Relaxed structures: In0.25Al0.25Ga0.5As0.3125P0.6875/Al0.25Ga0.75P on GaAs0.5P0.5(001)

Each layer is strained to the substrate's lattice, and an alloy is one quasirandom cell.

A superlattice of the two layers (Al12As8Ga31In5P40), relaxed in r2SCAN:
96
Lattice="7.839 0 0 0 7.839 0 0 0 33.1201" pbc="T T T"
Ga 0.04 3.937 0.738
In 3.881 3.934 0.733
Ga 0.002 7.828 0.716
Ga 3.92 7.826 0.707
P 1.96 7.826 2.063
P 5.879 7.808 2.059
P 1.865 3.945 2.232
As 5.973 3.954 2.229
Ga 1.938 1.909 3.45
Ga 5.891 1.866 3.452
Ga 1.933 5.948 3.533
Al 5.892 5.983 3.579
As 7.827 1.843 4.889
As 3.923 1.851 4.859
P 0.005 6.003 4.928
P 3.904 5.996 4.882
In 0.008 3.942 6.385
In 3.912 3.952 6.36
Al 3.929 7.806 6.397
Ga 7.836 7.817 6.421
P 1.961 0.065 7.722
P 5.885 7.815 7.806
P 1.97 3.829 7.933
As 5.869 3.942 8.043
Ga 1.982 1.881 9.234
Al 5.852 1.852 9.276
In 1.941 5.934 9.292
Al 5.899 5.987 9.344
P 3.905 1.813 10.616
As 0.011 1.917 10.705
P 4.004 6.018 10.71
P 7.76 5.917 10.797
In 3.901 3.897 12.042
Ga 0.023 3.947 12.105
Ga 3.919 0.012 12.151
Ga 7.835 7.81 12.191
P 1.882 3.943 13.546
P 1.965 7.823 13.517
P 5.868 7.836 13.531
As 5.956 3.926 13.59
Ga 1.935 1.957 14.837
Ga 5.897 1.902 14.906
Ga 1.95 5.89 14.92
Al 5.881 5.937 14.961
As 0.015 1.933 16.325
As 3.9 1.957 16.281
P 0.005 5.903 16.302
P 3.906 5.886 16.286
Ga -0.001 3.967 17.673
Ga 3.914 3.965 17.673
Al 0.014 7.785 17.722
Ga 3.901 7.797 17.686
P 1.957 3.938 19.028
P 5.875 3.938 19.018
P 5.869 7.824 19.026
P 1.965 7.823 19.06
Al 1.96 1.967 20.363
Ga 5.873 1.963 20.354
Al 1.961 5.873 20.396
Ga 5.872 5.879 20.386
P 3.92 1.964 21.705
P 7.834 1.962 21.703
P 3.921 5.876 21.728
P 7.832 5.878 21.723
Ga 3.923 0.004 23.057
Ga 7.833 0.004 23.059
Ga 3.925 3.916 23.058
Ga 7.832 3.917 23.059
P 1.96 0.004 24.402
P 5.877 0.004 24.405
P 1.963 3.917 24.396
P 5.875 3.917 24.4
Al 1.963 1.965 25.742
Ga 5.875 1.966 25.743
Ga 1.964 5.875 25.738
Ga 5.876 5.875 25.739
P 3.922 1.964 27.088
P 7.837 1.971 27.073
P 3.923 5.878 27.09
P 7.838 5.872 27.075
Ga 3.93 0.003 28.432
Al 7.837 0.004 28.392
Ga -0.001 3.92 28.431
Ga 3.925 3.919 28.44
P 1.94 0.006 29.739
P 5.906 0.004 29.758
P 1.959 3.917 29.785
P 5.886 3.919 29.788
Al 1.947 1.94 31.109
Ga 5.904 1.95 31.127
Al 1.947 5.903 31.089
Ga 5.903 5.893 31.112
P 3.916 1.871 32.415
P 3.915 5.97 32.387
P 0.014 1.966 32.503
P 0.016 5.878 32.477
